Relaxed structures from a DFT study of Au substituting for Si at the Σ13 (510)[001] symmetric tilt grain boundary in diamond-cubic Si

They can include metastable forms and reference structures, such as a clean host or a free molecule. Learned potentials proposed many of the starting structures, and made any amorphous part.

A periodic cell (AuSi215, net moment 3 μB), relaxed in r2SCAN:
216
Lattice="16.3327 0 0 0 16.3327 0 0 0 16.3327" pbc="T T T"
Si 2.72 0.001 0.003
Si 8.165 -0.001 0.002
Si 5.443 2.721 0.002
Si 16.33 2.724 0.003
Si 8.165 5.444 0.002
Si 13.611 5.442 0.003
Si 5.444 8.166 0.002
Si 10.889 8.165 0.003
Si 2.721 10.888 0.002
Si 8.166 10.888 0.002
Si 13.61 10.888 0.002
Si -0.001 13.61 0.002
Si 5.443 13.611 0.002
Si 10.887 13.61 0.002
Si 4.081 1.362 1.364
Si 9.526 1.361 1.363
Si 14.97 1.353 1.356
Si 1.367 4.084 1.356
Si 6.804 4.083 1.363
Si 12.241 4.082 1.356
Si 4.082 6.805 1.363
Si 9.528 6.804 1.364
Si 14.972 6.812 1.356
Si 1.36 9.527 1.363
Si 6.805 9.527 1.363
Si 12.25 9.526 1.364
Si 4.082 12.249 1.363
Si 9.526 12.249 1.363
Si 14.971 12.249 1.363
Si 1.359 14.972 1.364
Si 6.804 14.971 1.363
Si 12.249 14.971 1.363
Si 5.443 -0.001 2.724
Si 16.33 0 2.726
Si 2.72 2.724 2.726
Si 8.165 2.722 2.724
Si 13.573 2.685 2.687
Si 5.444 5.444 2.724
Si 10.889 5.442 2.726
Si 0.036 5.481 2.687
Si 2.73 8.175 2.723
Si 8.165 8.166 2.724
Si 13.611 8.165 2.726
Si -0.001 10.889 2.724
Si 5.446 10.891 2.723
Si 10.887 10.888 2.724
Si 2.721 13.61 2.724
Si 8.163 13.607 2.723
Si 13.61 13.61 2.724
Si 10.879 16.323 2.723
Si 1.367 1.353 4.087
Si 6.804 1.36 4.085
Si 12.242 1.353 4.084
Si 4.083 4.083 4.085
Si 9.525 4.083 4.085
Au 14.971 4.083 4.084
Si 1.367 6.812 4.084
Si 6.804 6.805 4.085
Si 12.241 6.812 4.086
Si 4.088 9.533 4.087
Si 9.521 9.533 4.084
Si 14.971 9.528 4.085
Si 1.36 12.249 4.085
Si 6.804 12.249 4.085
Si 12.248 12.249 4.085
Si 4.088 14.965 4.084
Si 9.521 14.966 4.087
Si 14.971 14.97 4.085
Si 8.165 0 5.446
Si 13.612 0 5.444
Si 5.444 2.722 5.446
Si 10.889 2.724 5.444
Si 2.72 5.442 5.444
Si 8.165 5.444 5.446
Si 5.443 8.166 5.446
Si 10.879 8.175 5.448
Si 16.33 8.165 5.444
Si 2.721 10.888 5.446
Si 8.163 10.89 5.448
Si 13.61 10.889 5.446
Si -0.001 13.609 5.446
Si 5.446 13.607 5.447
Si 10.888 13.61 5.446
Si 2.73 16.323 5.448
Si 0.036 2.685 5.483
Si 13.573 5.481 5.483
Si 4.083 1.361 6.807
Si 9.528 1.362 6.806
Si 14.972 1.353 6.815
Si 1.367 4.082 6.815
Si 6.804 4.083 6.808
Si 12.241 4.084 6.815
Si 4.081 6.803 6.806
Si 9.526 6.804 6.807
Si 14.97 6.812 6.815
Si 1.359 9.526 6.806
Si 6.804 9.527 6.808
Si 12.249 9.527 6.807
Si 4.082 12.249 6.808
Si 9.527 12.249 6.808
Si 14.971 12.249 6.808
Si 1.36 14.971 6.807
Si 6.805 14.971 6.808
Si 12.25 14.972 6.806
Si 5.444 -0.001 8.169
Si 10.889 0.001 8.167
Si 2.73 2.72 8.177
Si 8.165 2.722 8.168
Si 13.612 2.724 8.167
Si 5.443 5.444 8.168
Si 10.879 5.445 8.177
Si 16.33 5.442 8.167
Si 2.72 8.165 8.167
Si 8.165 8.166 8.169
Si 13.608 8.175 8.177
Si -0.001 10.888 8.168
Si 5.443 10.887 8.169
Si 10.887 10.888 8.169
Si 2.721 13.61 8.169
Si 8.166 13.611 8.169
Si 13.61 13.61 8.168
Si 0 16.323 8.177
Si 1.36 1.361 9.53
Si 6.805 1.36 9.53
Si 12.25 1.362 9.528
Si 4.088 4.084 9.535
Si 9.521 4.082 9.535
Si 14.971 4.083 9.531
Si 1.359 6.804 9.528
Si 6.804 6.805 9.53
Si 12.249 6.805 9.53
Si 4.081 9.526 9.529
Si 9.527 9.527 9.529
Si 14.972 9.533 9.535
Si 1.36 12.249 9.53
Si 6.804 12.249 9.529
Si 12.248 12.249 9.53
Si 4.082 14.972 9.529
Si 9.527 14.972 9.529
Si 14.97 14.965 9.535
Si 2.721 -0.001 10.891
Si 8.166 -0.001 10.89
Si 13.61 -0.001 10.89
Si -0.001 2.722 10.891
Si 5.446 2.721 10.893
Si 10.888 2.721 10.89
Si 2.721 5.444 10.89
Si 8.163 5.445 10.893
Si 13.61 5.444 10.891
Si -0.001 8.166 10.89
Si 5.443 8.166 10.89
Si 10.887 8.166 10.891
Si 2.721 10.888 10.89
Si 8.165 10.888 10.89
Si 13.609 10.891 10.893
Si 0 13.607 10.893
Si 5.443 13.61 10.89
Si 10.887 13.611 10.89
Si 4.082 1.36 12.252
Si 9.527 1.36 12.251
Si 14.971 1.36 12.252
Si 1.36 4.083 12.252
Si 6.804 4.083 12.252
Si 12.248 4.083 12.252
Si 4.082 6.805 12.251
Si 9.527 6.805 12.252
Si 14.971 6.805 12.252
Si 1.36 9.527 12.251
Si 6.804 9.527 12.252
Si 12.248 9.527 12.252
Si 4.082 12.249 12.252
Si 9.527 12.249 12.252
Si 14.971 12.249 12.252
Si 1.36 14.971 12.252
Si 6.804 14.971 12.252
Si 12.248 14.971 12.251
Si -0.001 0 13.613
Si 5.443 -0.001 13.613
Si 10.887 -0.001 13.612
Si 2.721 2.721 13.613
Si 8.163 2.72 13.61
Si 13.61 2.722 13.612
Si -0.001 5.444 13.612
Si 5.446 5.445 13.61
Si 10.888 5.444 13.613
Si 2.721 8.166 13.612
Si 8.166 8.166 13.613
Si 13.61 8.166 13.613
Si 0 10.89 13.61
Si 5.443 10.888 13.613
Si 10.887 10.888 13.613
Si 2.721 13.611 13.613
Si 8.165 13.61 13.613
Si 13.609 13.608 13.61
Si 1.359 1.362 14.975
Si 6.804 1.36 14.974
Si 12.249 1.361 14.973
Si 4.088 4.081 14.968
Si 9.521 4.084 14.968
Si 14.971 4.083 14.973
Si 1.36 6.804 14.973
Si 6.805 6.805 14.974
Si 12.25 6.804 14.975
Si 4.082 9.527 14.974
Si 9.527 9.526 14.975
Si 14.97 9.533 14.968
Si 1.36 12.249 14.974
Si 6.804 12.249 14.974
Si 12.248 12.249 14.974
Si 4.081 14.972 14.975
Si 9.527 14.972 14.974
Si 14.972 14.966 14.968
Si 10.879 2.72 16.326
Si 2.73 5.445 16.326
Si 0 8.175 16.326
Si 13.608 16.323 16.326

A periodic cell (AuSi231, net moment 1 μB), relaxed in r2SCAN:
232
Lattice="10.8885 0 0 5.4442 13.8801 0 0 0 31.4618" pbc="T T T"
Si 5.04 6.422 0.219
Si 10.487 6.42 0.223
Si 5.8 10.14 0.286
Si 11.244 10.141 0.285
Si 4.021 8.533 0.522
Si 9.467 8.532 0.522
Si 3.287 4.959 0.944
Si 8.732 4.957 0.944
Si 5.902 2.289 1.016
Si 11.345 2.289 1.017
Si 6.962 6.295 1.741
Si 12.406 6.294 1.744
Si 7.994 12.906 1.996
Si 13.438 12.906 1.996
Si 6.298 11.184 2.315
Si 11.74 11.185 2.315
Si 4.535 3.686 2.417
Si 9.978 3.684 2.42
Si 8.392 8.016 2.615
Si 13.832 8.018 2.616
Si 1.568 1.029 2.755
Si 7.015 1.029 2.754
Si 9.861 12.268 3.33
Si 15.305 12.265 3.328
Si 5.798 5.297 3.492
Si 11.242 5.296 3.495
Si 7.218 9.658 3.841
Si 12.654 9.659 3.844
Si 3.041 2.563 3.853
Si 8.486 2.559 3.859
Si 4.354 6.973 4.299
Si 9.799 6.972 4.303
Si 0.24 0.042 4.421
Si 5.687 0.045 4.419
Si 1.747 4.208 4.99
Si 7.192 4.211 4.987
Si 8.587 11.169 4.991
Si 14.029 11.168 4.989
Si 5.77 8.563 5.372
Si 11.206 8.566 5.381
Si 4.363 1.586 5.54
Si 9.806 1.577 5.55
Si 3.058 5.89 5.964
Si 8.505 5.888 5.968
Si 7.129 12.795 5.957
Si 12.575 12.798 5.957
Si 5.772 3.181 6.566
Si 11.217 3.174 6.571
Si 4.476 10.117 6.579
Si 9.909 10.12 6.594
Si 7.109 7.477 7.011
Si 12.555 7.481 7.011
Si 3.028 0.477 7.103
Si 8.47 0.472 7.122
Si 4.407 4.829 7.564
Si 9.854 4.825 7.568
Si 5.792 11.754 7.621
Si 11.248 11.754 7.621
Si 8.492 9.042 8.142
Si 13.964 9.037 8.127
Si 1.687 2.074 8.162
Si 7.13 2.086 8.16
Si 5.739 6.432 8.628
Si 11.184 6.433 8.626
Si 9.831 13.309 8.726
Si 15.275 13.299 8.753
Si 3.046 3.728 9.149
Si 8.493 3.733 9.161
Si 7.154 10.674 9.197
Si 12.647 10.674 9.173
Si 5.779 1.027 9.759
Si 11.228 1.018 9.772
Si 4.394 7.987 9.791
Si 9.834 7.991 9.783
Si 7.074 5.322 10.188
Si 12.518 5.311 10.178
Si 8.477 12.229 10.363
Si 13.931 12.216 10.414
Si 4.46 2.7 10.732
Si 9.911 2.698 10.74
Si 11.289 9.621 10.741
Si 5.799 9.629 10.808
Si 2.953 6.838 11.306
Si 8.379 6.871 11.315
Si 7.062 13.811 11.447
Si 12.51 13.834 11.429
Si 5.761 4.335 11.875
Si 11.193 4.354 11.87
Si 9.923 11.138 11.889
Si 4.421 11.118 12.036
Si 3.056 1.63 12.227
Si 8.524 1.615 12.243
Si 7.111 8.525 12.423
Si 12.534 8.47 12.379
Si 4.286 5.86 12.975
Si 9.706 5.872 12.965
Si 11.08 12.809 13.092
Si 5.674 12.777 13.172
Si 1.8 3.24 13.306
Si 7.272 3.234 13.315
Si 8.998 9.615 13.416
Si 14.336 9.488 13.524
Si 5.248 7.857 13.749
Si 10.672 7.87 13.711
Si 9.692 0.629 13.998
Si 4.25 0.674 13.974
Si 3.179 4.618 14.712
Si 8.627 4.63 14.717
Si 6.027 1.977 14.792
Si 11.459 1.97 14.791
Si 6.814 12.344 15.249
Si 12.13 12.313 15.172
Si 8.533 10.688 15.441
Si 7.778 0.498 15.514
Si 2.371 0.565 15.507
Au 14.158 10.79 15.551
Si 11.255 7.399 15.915
Si 5.872 7.452 15.947
Si 5.093 3.733 16.015
Si 10.532 3.726 16.013
Si 12.309 5.32 16.243
Si 6.872 5.338 16.251
Si 13.03 8.866 16.493
Si 7.607 8.933 16.674
Si 10.411 11.625 16.72
Si 5.136 11.692 16.84
Si 3.938 7.608 17.411
Si 9.37 7.583 17.457
Si 2.901 0.992 17.732
Si 8.348 0.967 17.725
Si 10.032 2.694 18.041
Si 11.868 10.234 18.014
Si 4.603 2.702 18.052
Si 6.418 10.223 18.182
Si 2.5 5.885 18.321
Si 7.939 5.865 18.34
Si 9.317 12.863 18.482
Si 14.83 12.891 18.523
Si 1.03 1.631 19.058
Si 6.484 1.614 19.056
Si 5.087 8.615 19.182
Si 10.599 8.611 19.15
Si 13.325 11.331 19.535
Si 3.683 4.244 19.559
Si 9.115 4.225 19.564
Si 7.895 11.32 19.619
Si 6.523 6.924 20.005
Si 11.987 6.919 20.01
Si 10.654 13.84 20.141
Si 16.108 13.877 20.195
Si 2.307 2.733 20.708
Si 7.75 2.715 20.719
Si 9.21 9.675 20.699
Si 14.587 9.679 20.698
Si 5.121 5.332 21.096
Si 10.562 5.329 21.086
Si 11.986 12.286 21.238
Si 6.538 12.303 21.278
Si 3.756 1.088 21.671
Si 9.206 1.1 21.71
Si 7.847 8.007 21.658
Si 13.276 8.001 21.683
Si 6.405 3.766 22.299
Si 11.852 3.773 22.299
Si 5.116 10.708 22.286
Si 10.588 10.705 22.302
Si 3.772 6.407 22.732
Si 9.211 6.404 22.723
Si 7.867 13.406 22.841
Si 13.306 13.394 22.822
Si 5.081 2.127 23.336
Si 11.931 9.048 23.299
Si 6.489 9.058 23.273
Si 10.531 2.143 23.358
Si 2.361 4.849 23.848
Si 7.804 4.846 23.845
Si 9.205 11.795 23.886
Si 14.641 11.791 23.886
Si 10.578 7.449 24.347
Si 5.148 7.455 24.342
Si 6.489 0.559 24.442
Si 1.048 0.569 24.457
Si 3.679 3.204 24.885
Si 9.124 3.214 24.896
Si 7.837 10.146 24.882
Si 13.286 10.14 24.894
Si 6.473 5.885 25.506
Si 11.914 5.885 25.508
Si 10.547 12.85 25.495
Si 5.099 12.851 25.491
Si 3.808 8.547 25.918
Si 9.241 8.549 25.916
Si 2.39 1.647 26.096
Si 7.831 1.643 26.085
Si 5.018 4.252 26.473
Si 10.461 4.256 26.484
Si 6.415 11.171 26.467
Si 11.859 11.168 26.472
Si 7.921 7.006 27.043
Si 13.368 7.006 27.04
Si 3.806 0.049 27.161
Si 9.247 0.05 27.158
Si 6.385 2.734 27.621
Si 11.829 2.737 27.627
Si 5.125 9.521 27.607
Si 10.564 9.52 27.605
Si 7.808 12.25 27.967
Si 13.253 12.251 27.97
Si 3.741 5.344 28.135
Si 9.186 5.35 28.142
Si 6.591 7.984 28.709
Si 12.036 7.985 28.706
Si 5.214 1.087 28.849
Si 10.656 1.086 28.848
Si 9.069 10.637 29.044
Si 14.516 10.638 29.044
Si 7.308 4.258 29.149
Si 1.864 4.259 29.152
Si 5.61 5.979 29.466
Si 11.057 5.982 29.47
Si 6.643 13.242 29.72
Si 12.088 13.243 29.722
Si 7.705 9.236 30.447
Si 13.149 9.238 30.445
Si 4.876 11.903 30.522
Si 10.319 11.903 30.521
Si 4.136 1.593 30.942
Si 9.58 1.593 30.942
Si 2.36 3.201 31.177
Si 7.804 3.201 31.175
Si 8.563 13.361 31.245
Si 14.008 13.361 31.245

A periodic cell (AuSi231, net moment 1 μB), relaxed in r2SCAN:
232
Lattice="10.8885 0 0 5.4442 13.8801 0 0 0 31.4618" pbc="T T T"
Si 5.048 6.42 0.223
Si 10.492 6.42 0.222
Si 5.8 10.141 0.285
Si 11.245 10.141 0.285
Si 4.026 8.53 0.522
Si 9.47 8.53 0.519
Si 3.297 4.955 0.944
Si 8.741 4.955 0.944
Si 5.91 2.285 1.015
Si 11.355 2.285 1.015
Si 6.974 6.293 1.743
Si 12.418 6.293 1.742
Si 8.01 12.903 1.995
Si 13.454 12.901 1.996
Si 6.314 11.181 2.312
Si 11.759 11.177 2.316
Si 4.55 3.683 2.417
Si 9.994 3.684 2.416
Si 8.41 8.01 2.615
Si 13.853 8.009 2.619
Si 1.587 1.028 2.752
Si 7.032 1.027 2.751
Si 9.885 12.267 3.322
Si 15.327 12.266 3.325
Si 5.818 5.289 3.495
Si 11.263 5.29 3.494
Si 7.239 9.655 3.836
Si 12.684 9.652 3.845
Si 3.063 2.557 3.855
Si 8.507 2.558 3.854
Si 4.378 6.964 4.306
Si 9.825 6.968 4.303
Si 0.265 0.041 4.418
Si 5.71 0.042 4.417
Si 1.773 4.206 4.989
Si 7.218 4.206 4.991
Si 8.618 11.163 4.979
Si 14.059 11.165 4.986
Si 11.247 8.549 5.383
Si 5.8 8.556 5.37
Si 4.393 1.585 5.542
Si 9.834 1.584 5.54
Si 7.171 12.796 5.943
Si 3.093 5.873 5.978
Si 8.537 5.881 5.97
Si 12.607 12.798 5.95
Si 5.806 3.173 6.577
Si 11.248 3.173 6.572
Si 4.512 10.113 6.572
Si 9.954 10.114 6.572
Si 7.145 7.473 7.009
Si 12.591 7.459 7.027
Si 3.061 0.479 7.106
Si 8.503 0.48 7.108
Si 4.443 4.815 7.587
Si 9.886 4.818 7.575
Si 5.85 11.746 7.6
Si 11.277 11.752 7.607
Si 8.559 9.027 8.119
Si 14.003 9.028 8.12
Si 1.726 2.084 8.165
Si 7.165 2.081 8.174
Si 5.781 6.427 8.631
Si 11.228 6.4 8.655
Si 9.872 13.312 8.726
Si 15.34 13.311 8.703
Si 12.679 10.669 9.148
Si 3.088 3.716 9.191
Si 8.528 3.73 9.175
Si 7.239 10.665 9.158
Si 5.815 1.021 9.779
Si 11.271 1.026 9.767
Si 4.438 7.987 9.786
Si 9.887 7.979 9.778
Si 7.112 5.323 10.2
Si 12.561 5.294 10.24
Si 13.999 12.225 10.32
Si 8.528 12.225 10.36
Si 5.898 9.617 10.746
Si 11.339 9.614 10.734
Si 4.491 2.679 10.791
Si 9.955 2.699 10.755
Si 2.986 6.867 11.326
Si 8.441 6.863 11.319
Si 7.115 13.82 11.431
Si 12.607 13.812 11.396
Si 11.249 4.299 11.949
Si 5.78 4.356 11.887
Si 4.518 11.132 11.877
Si 9.984 11.132 11.88
Si 8.545 1.638 12.244
Si 3.134 1.552 12.322
Si 7.166 8.52 12.409
Si 12.607 8.533 12.406
Si 4.302 5.882 12.992
Si 9.776 5.892 12.99
Si 11.251 12.741 13.053
Si 5.667 12.805 13.09
Si 7.293 3.261 13.315
Si 1.836 3.131 13.442
Si 9.036 9.629 13.411
Si 14.481 9.622 13.415
Si 5.282 7.896 13.734
Si 10.736 7.91 13.738
Si 4.415 0.496 13.988
Si 9.665 0.62 14.01
Si 3.184 4.626 14.738
Si 8.606 4.692 14.719
Si 6.047 1.977 14.767
Si 11.334 1.968 14.945
Si 6.713 12.265 15.152
Si 12.215 12.266 15.194
Au 2.404 0.585 15.379
Si 8.511 10.692 15.425
Si 13.981 10.671 15.445
Si 7.762 0.505 15.514
Si 5.093 3.732 16.003
Si 10.469 3.806 16.044
Si 5.823 7.476 15.956
Si 11.282 7.468 15.954
Si 6.837 5.367 16.249
Si 12.299 5.355 16.259
Si 7.583 8.937 16.665
Si 13.025 8.935 16.679
Si 4.976 11.609 16.735
Si 10.41 11.617 16.708
Si 3.901 7.6 17.476
Si 9.35 7.597 17.467
Si 8.314 0.986 17.726
Si 2.831 1.085 17.691
Si 4.582 2.74 18.047
Si 9.985 2.729 18.064
Si 6.332 10.212 18.137
Si 11.763 10.22 18.133
Si 7.907 5.886 18.343
Si 2.468 5.884 18.352
Si 9.251 12.901 18.401
Si 14.741 12.861 18.477
Si 6.442 1.629 19.052
Si 0.983 1.655 19.06
Si 5.061 8.608 19.219
Si 10.506 8.606 19.214
Si 3.644 4.248 19.574
Si 9.064 4.247 19.586
Si 7.82 11.35 19.559
Si 13.257 11.334 19.572
Si 6.499 6.93 20.027
Si 11.94 6.925 20.029
Si 10.579 13.863 20.107
Si 16.063 13.854 20.14
Si 2.269 2.735 20.719
Si 7.706 2.721 20.721
Si 9.106 9.695 20.703
Si 14.547 9.686 20.713
Si 5.087 5.337 21.105
Si 10.523 5.335 21.105
Si 11.911 12.313 21.238
Si 6.495 12.308 21.258
Si 3.714 1.094 21.675
Si 9.165 1.089 21.676
Si 7.794 8.014 21.689
Si 13.237 8.005 21.694
Si 6.368 3.77 22.308
Si 11.814 3.777 22.307
Si 5.081 10.715 22.29
Si 10.524 10.714 22.289
Si 3.736 6.411 22.74
Si 9.178 6.417 22.738
Si 7.827 13.405 22.83
Si 13.255 13.407 22.816
Si 5.046 2.129 23.34
Si 10.495 2.13 23.338
Si 6.44 9.063 23.294
Si 11.884 9.062 23.294
Si 7.774 4.849 23.849
Si 2.329 4.85 23.854
Si 9.164 11.8 23.888
Si 14.599 11.803 23.879
Si 6.458 0.569 24.448
Si 5.109 7.454 24.355
Si 10.551 7.456 24.356
Si 1.015 0.568 24.45
Si 3.649 3.207 24.889
Si 9.097 3.209 24.887
Si 7.805 10.148 24.889
Si 13.25 10.147 24.887
Si 6.446 5.888 25.511
Si 11.889 5.89 25.514
Si 5.067 12.853 25.487
Si 10.518 12.852 25.493
Si 3.772 8.554 25.92
Si 9.216 8.554 25.922
Si 2.363 1.644 26.091
Si 7.808 1.646 26.087
Si 4.995 4.251 26.476
Si 10.44 4.252 26.477
Si 6.386 11.175 26.47
Si 11.834 11.174 26.473
Si 7.901 7.005 27.044
Si 13.345 7.007 27.045
Si 3.783 0.051 27.161
Si 9.227 0.053 27.159
Si 6.367 2.737 27.623
Si 11.81 2.737 27.624
Si 5.103 9.52 27.606
Si 10.547 9.52 27.607
Si 7.79 12.25 27.968
Si 13.237 12.25 27.969
Si 3.726 5.349 28.138
Si 9.17 5.348 28.138
Si 6.575 7.985 28.709
Si 12.02 7.986 28.711
Si 5.201 1.085 28.847
Si 10.644 1.085 28.847
Si 9.057 10.639 29.045
Si 14.503 10.639 29.046
Si 1.853 4.257 29.15
Si 7.296 4.256 29.15
Si 5.601 5.978 29.468
Si 11.045 5.978 29.467
Si 6.635 13.245 29.722
Si 12.079 13.244 29.723
Si 7.7 9.234 30.446
Si 13.144 9.234 30.447
Si 4.871 11.902 30.52
Si 10.314 11.902 30.52
Si 4.137 1.593 30.942
Si 9.581 1.592 30.943
Si 2.363 3.202 31.174
Si 7.807 3.201 31.174
Si 8.561 13.362 31.242
Si 14.006 13.361 31.244

A periodic cell (AuSi231, net moment 1 μB), relaxed in r2SCAN:
232
Lattice="10.8885 0 0 5.4442 13.8801 0 0 0 31.4618" pbc="T T T"
Si 5.056 6.424 0.217
Si 10.5 6.424 0.215
Si 5.809 10.144 0.281
Si 11.254 10.144 0.283
Si 4.035 8.535 0.514
Si 9.48 8.535 0.513
Si 3.307 4.963 0.941
Si 8.748 4.963 0.937
Si 5.919 2.295 1.01
Si 11.363 2.293 1.01
Si 6.984 6.306 1.735
Si 12.428 6.304 1.732
Si 8.018 12.918 1.989
Si 13.459 12.92 1.988
Si 6.322 11.198 2.303
Si 11.765 11.195 2.308
Si 4.568 3.699 2.413
Si 10.004 3.696 2.409
Si 8.419 8.025 2.608
Si 13.862 8.024 2.608
Si 1.601 1.045 2.745
Si 7.04 1.045 2.747
Si 9.891 12.285 3.319
Si 15.337 12.292 3.309
Si 5.834 5.31 3.493
Si 11.274 5.304 3.482
Si 3.079 2.575 3.845
Si 8.515 2.578 3.847
Si 7.252 9.678 3.826
Si 12.697 9.674 3.833
Si 4.391 6.991 4.292
Si 9.84 6.987 4.288
Si 0.275 0.063 4.409
Si 5.717 0.061 4.413
Si 1.792 4.227 4.972
Si 7.241 4.234 4.991
Si 8.621 11.188 4.979
Si 14.07 11.195 4.966
Si 5.812 8.585 5.356
Si 11.254 8.576 5.363
Si 4.403 1.609 5.537
Si 9.845 1.608 5.529
Si 7.172 12.826 5.943
Si 12.616 12.82 5.941
Si 3.101 5.907 5.957
Si 8.569 5.911 5.97
Si 5.817 3.201 6.565
Si 11.267 3.196 6.55
Si 9.963 10.134 6.563
Si 4.529 10.157 6.55
Si 7.166 7.508 6.988
Si 12.605 7.503 7.004
Si 3.066 0.508 7.103
Si 8.511 0.504 7.094
Si 4.454 4.854 7.559
Si 9.943 4.854 7.569
Si 5.847 11.787 7.606
Si 11.286 11.77 7.597
Si 8.566 9.062 8.117
Si 14.008 9.083 8.083
Si 1.723 2.112 8.158
Si 7.183 2.111 8.157
Si 5.805 6.459 8.597
Si 11.276 6.462 8.66
Si 9.88 13.328 8.708
Si 15.322 13.346 8.717
Si 8.569 3.756 9.135
Si 3.092 3.758 9.152
Si 7.255 10.717 9.155
Si 12.682 10.699 9.152
Si 5.827 1.033 9.744
Si 4.487 8.067 9.716
Si 11.264 1.058 9.769
Si 9.884 8.009 9.784
Si 7.143 5.333 10.142
Si 12.646 5.371 10.252
Si 13.968 12.269 10.348
Si 8.537 12.274 10.364
Si 4.5 2.699 10.71
Si 11.336 9.641 10.735
Si 5.908 9.676 10.736
Si 9.961 2.746 10.752
Si 8.42 6.881 11.312
Si 3.127 6.987 11.296
Si 7.113 13.87 11.443
Si 12.549 13.853 11.43
Si 5.779 4.374 11.763
Si 11.26 4.393 11.901
Si 4.522 11.185 11.878
Si 9.964 11.151 11.892
Si 8.536 1.665 12.238
Si 3.099 1.683 12.255
Si 7.117 8.527 12.404
Si 12.615 8.552 12.403
Si 9.746 5.902 12.982
Au 4.247 5.775 13.079
Si 5.683 12.826 13.114
Si 11.124 12.808 13.117
Si 7.224 3.275 13.289
Si 1.854 3.299 13.363
Si 9.022 9.619 13.409
Si 14.438 9.706 13.411
Si 10.733 7.902 13.735
Si 5.179 7.953 13.707
Si 4.241 0.647 13.993
Si 9.684 0.66 13.992
Si 8.595 4.646 14.712
Si 5.992 2.006 14.783
Si 11.453 1.995 14.793
Si 3.127 4.656 14.917
Si 6.736 12.295 15.211
Si 12.171 12.305 15.22
Si 8.502 10.672 15.434
Si 2.313 0.527 15.514
Si 7.748 0.54 15.509
Si 13.944 10.695 15.461
Si 5.765 7.424 15.911
Si 10.463 3.71 16.037
Si 11.265 7.429 15.956
Si 5.051 3.713 16.074
Si 6.825 5.336 16.255
Si 12.223 5.297 16.352
Si 7.557 8.896 16.628
Si 13.013 8.908 16.662
Si 4.965 11.588 16.746
Si 10.402 11.582 16.746
Si 3.87 7.55 17.465
Si 9.331 7.576 17.456
Si 8.295 0.945 17.737
Si 2.868 0.959 17.735
Si 4.575 2.659 18.09
Si 9.982 2.658 18.057
Si 6.316 10.161 18.125
Si 11.766 10.177 18.14
Si 7.905 5.858 18.339
Si 2.438 5.847 18.393
Si 9.279 12.826 18.485
Si 14.729 12.827 18.487
Si 0.99 1.591 19.057
Si 6.44 1.571 19.089
Si 5.049 8.554 19.206
Si 10.494 8.57 19.213
Si 3.634 4.199 19.589
Si 9.071 4.204 19.567
Si 7.807 11.284 19.572
Si 13.257 11.292 19.583
Si 6.494 6.888 20.029
Si 11.928 6.899 20.055
Si 16.056 13.815 20.149
Si 10.606 13.798 20.16
Si 2.26 2.684 20.724
Si 7.713 2.69 20.729
Si 9.103 9.647 20.716
Si 14.549 9.642 20.711
Si 5.081 5.297 21.109
Si 10.514 5.295 21.106
Si 6.487 12.265 21.263
Si 11.935 12.261 21.276
Si 3.716 1.052 21.687
Si 9.168 1.058 21.687
Si 7.788 7.971 21.695
Si 13.231 7.977 21.708
Si 6.371 3.739 22.312
Si 11.812 3.739 22.309
Si 5.077 10.675 22.294
Si 10.522 10.673 22.303
Si 3.735 6.381 22.743
Si 9.175 6.378 22.743
Si 7.823 13.367 22.834
Si 13.27 13.374 22.836
Si 5.048 2.099 23.344
Si 10.496 2.1 23.348
Si 6.441 9.03 23.299
Si 11.885 9.032 23.309
Si 2.328 4.819 23.852
Si 7.771 4.819 23.858
Si 9.164 11.77 23.895
Si 14.61 11.771 23.892
Si 5.106 7.427 24.358
Si 10.55 7.423 24.359
Si 1.018 0.54 24.455
Si 6.462 0.542 24.455
Si 3.653 3.184 24.89
Si 9.099 3.183 24.893
Si 7.806 10.12 24.893
Si 13.25 10.124 24.897
Si 6.447 5.866 25.516
Si 11.892 5.864 25.515
Si 5.074 12.827 25.495
Si 10.518 12.829 25.496
Si 3.776 8.533 25.924
Si 9.22 8.531 25.923
Si 2.366 1.623 26.091
Si 7.81 1.624 26.092
Si 4.996 4.232 26.479
Si 10.442 4.231 26.48
Si 6.393 11.153 26.476
Si 11.836 11.156 26.478
Si 7.902 6.988 27.046
Si 13.347 6.988 27.045
Si 3.787 0.036 27.163
Si 9.232 0.035 27.162
Si 6.371 2.723 27.623
Si 11.817 2.722 27.624
Si 5.106 9.504 27.61
Si 10.55 9.503 27.608
Si 7.795 12.236 27.969
Si 13.238 12.237 27.97
Si 3.731 5.334 28.139
Si 9.175 5.334 28.138
Si 6.581 7.974 28.711
Si 12.026 7.974 28.71
Si 5.204 1.077 28.846
Si 10.65 1.075 28.845
Si 9.065 10.63 29.045
Si 14.508 10.63 29.044
Si 1.857 4.247 29.148
Si 7.3 4.247 29.147
Si 5.606 5.968 29.465
Si 11.05 5.968 29.464
Si 6.641 13.239 29.72
Si 12.084 13.24 29.72
Si 7.706 9.229 30.444
Si 13.149 9.229 30.444
Si 4.873 11.9 30.516
Si 10.319 11.9 30.516
Si 4.145 1.594 30.941
Si 9.59 1.594 30.939
Si 2.372 3.204 31.175
Si 7.816 3.203 31.173
Si 8.569 13.364 31.237
Si 14.011 13.365 31.236
